Relaxed crystal structures

Na5LaW4O16 (I41/a), relaxed in r2SCAN:
{"group": "I4_1/a", "origin": 2, "cell": {"a": 11.886, "c": 10.696}, "sites": [["La", "4a", 0, 0.25, 0.125], ["Na", "4b", 0, 0.25, 0.625], ["Na", "16f", 0.6965, 0.1337, 0.6227], ["W", "16f", 0.8068, 0.3503, 0.3981], ["O", "16f", 0.695, 0.2714, 0.4696], ["O", "16f", 0.8704, 0.2434, 0.3046], ["O", "16f", 0.759, 0.4597, 0.296], ["O", "16f", 0.9162, 0.3875, 0.5052]]}

Na5LaW4O16 (I41/a), no spin, relaxed in r2SCAN:
{"group": "I4_1/a", "origin": 2, "cell": {"a": 11.636, "c": 11.448}, "sites": [["La", "4a", 0, 0.25, 0.125], ["Na", "4b", 0, 0.25, 0.625], ["Na", "16f", 0.7051, 0.1272, 0.5905], ["W", "16f", 0.8191, 0.3473, 0.3928], ["O", "16f", 0.6858, 0.336, 0.3124], ["O", "16f", 0.8511, 0.2232, 0.4773], ["O", "16f", 0.8169, 0.4664, 0.4877], ["O", "16f", 0.9393, 0.3677, 0.2972]]}

Na5BiMo4O16 (I41/a), relaxed in r2SCAN:
{"group": "I4_1/a", "origin": 2, "cell": {"a": 11.49, "c": 11.403}, "sites": [["Bi", "4a", 0, 0.25, 0.125], ["Na", "4b", 0, 0.25, 0.625], ["Na", "16f", 0.7038, 0.1278, 0.5918], ["Mo", "16f", 0.8188, 0.3452, 0.391], ["O", "16f", 0.6832, 0.3349, 0.3122], ["O", "16f", 0.8515, 0.2209, 0.4759], ["O", "16f", 0.819, 0.4653, 0.4846], ["O", "16f", 0.9392, 0.3658, 0.2944]]}

Cs3NaTiO4 (P213), relaxed in r2SCAN:
{"group": "P2_13", "cell": {"a": 9.574}, "sites": [["Ti", "4a", -0.014, -0.014, -0.014], ["Na", "4a", 0.7235, 0.7235, 0.7235], ["O", "4a", 0.8747, 0.8747, 0.8747], ["O", "12b", 0.1164, 0.0668, 0.8722], ["Cs", "12b", 0.167, 0.1485, 0.4467]]}

Na3TlGeO4 (P212121), relaxed in LDA:
{"group": "P2_12_12_1", "cell": {"a": 5.68, "b": 9.018, "c": 11.405}, "sites": [["Tl", "4a", 0.2511, 0.2058, 0.1264], ["Na", "4a", 0.2101, 0.8821, 0.2814], ["Na", "4a", 0.2993, 0.8454, 0.9473], ["Na", "4a", 0.2397, 0.4921, 0.8971], ["Ge", "4a", 0.2522, 0.5484, 0.1445], ["O", "4a", 1.0419, 0.4377, 0.0678], ["O", "4a", 0.0831, 0.6567, 0.2421], ["O", "4a", 0.4137, 0.4209, 0.2297], ["O", "4a", 0.4139, 0.6416, 0.0387]]}

Cs3NaTiO4 (Pnma), relaxed in r2SCAN:
{"group": "Pnma", "cell": {"a": 11.074, "b": 11.842, "c": 6.283}, "sites": [["Cs", "4c", 0.0918, 0.25, 0.082], ["Cs", "8d", 0.1346, 0.0078, 0.7047], ["Na", "4c", 0.2897, 0.25, 0.5192], ["Ti", "4c", 0.4262, 0.25, 0.9134], ["O", "4c", 0.0892, 0.25, 0.5499], ["O", "4c", 0.3565, 0.25, 0.1778], ["O", "8d", 0.117, 0.6245, 0.2602]]}

Na5YW4O16 (I41/a), relaxed in r2SCAN:
{"group": "I4_1/a", "origin": 2, "cell": {"a": 11.6, "c": 10.637}, "sites": [["Y", "4a", 0, 0.25, 0.125], ["Na", "4b", 0, 0.25, 0.625], ["Na", "16f", 0.6954, 0.1402, 0.6264], ["W", "16f", 0.8066, 0.3514, 0.3896], ["O", "16f", 0.6923, 0.2679, 0.4588], ["O", "16f", 0.8733, 0.2436, 0.2942], ["O", "16f", 0.7619, 0.4643, 0.285], ["O", "16f", 0.9214, 0.386, 0.4958]]}

Na5PrW4O16 (I41/a), no spin, relaxed in r2SCAN:
{"group": "I4_1/a", "origin": 2, "cell": {"a": 11.828, "c": 10.685}, "sites": [["Pr", "4a", 0, 0.25, 0.125], ["Na", "4b", 0, 0.25, 0.625], ["Na", "16f", 0.6962, 0.1354, 0.6237], ["W", "16f", 0.8067, 0.3508, 0.3964], ["O", "16f", 0.6941, 0.2707, 0.4668], ["O", "16f", 0.8708, 0.2435, 0.3029], ["O", "16f", 0.7601, 0.4608, 0.2933], ["O", "16f", 0.9173, 0.3873, 0.5032]]}

Na5PrW4O16 (I41/a), relaxed in r2SCAN:
{"group": "I4_1/a", "origin": 2, "cell": {"a": 11.828, "c": 10.684}, "sites": [["Pr", "4a", 0, 0.25, 0.125], ["Na", "4b", 0, 0.25, 0.625], ["Na", "16f", 0.6962, 0.1354, 0.6237], ["W", "16f", 0.8067, 0.3508, 0.3964], ["O", "16f", 0.6943, 0.2706, 0.4669], ["O", "16f", 0.8708, 0.2435, 0.3028], ["O", "16f", 0.7601, 0.4608, 0.2933], ["O", "16f", 0.9174, 0.3873, 0.5032]]}

Na5PrW4O16 (I41/a), relaxed in r2SCAN:
{"group": "I4_1/a", "origin": 2, "cell": {"a": 11.598, "c": 11.415}, "sites": [["Pr", "4a", 0, 0.25, 0.125], ["Na", "4b", 0, 0.25, 0.625], ["Na", "16f", 0.7049, 0.1277, 0.5914], ["W", "16f", 0.8187, 0.3465, 0.3915], ["O", "16f", 0.6844, 0.3352, 0.3116], ["O", "16f", 0.8511, 0.2224, 0.4769], ["O", "16f", 0.8171, 0.4661, 0.4863], ["O", "16f", 0.9393, 0.3669, 0.2955]]}

Na5PrW4O16 (P2/m), relaxed in r2SCAN:
{"group": "P2/m", "cell": {"a": 7.614, "b": 6.076, "c": 8.111, "beta": 96.3}, "sites": [["Na", "1a", 0, 0, 0], ["Na", "2m", 0.3459, 0, 0.8139], ["Na", "2n", 0.129, 0.5, 0.7177], ["Pr", "1h", 0.5, 0.5, 0.5], ["W", "2m", 0.2186, 0, 0.4352], ["W", "2n", 0.2845, 0.5, 0.0901], ["O", "2m", 0.0032, 0, 0.3264], ["O", "2m", 0.3727, 0, 0.2894], ["O", "2n", 0.171, 0.5, 0.2695], ["O", "2n", 0.4888, 0.5, 0.8153], ["O", "4o", 0.218, 0.2649, 0.969], ["O", "4o", 0.2757, 0.2402, 0.5612]]}
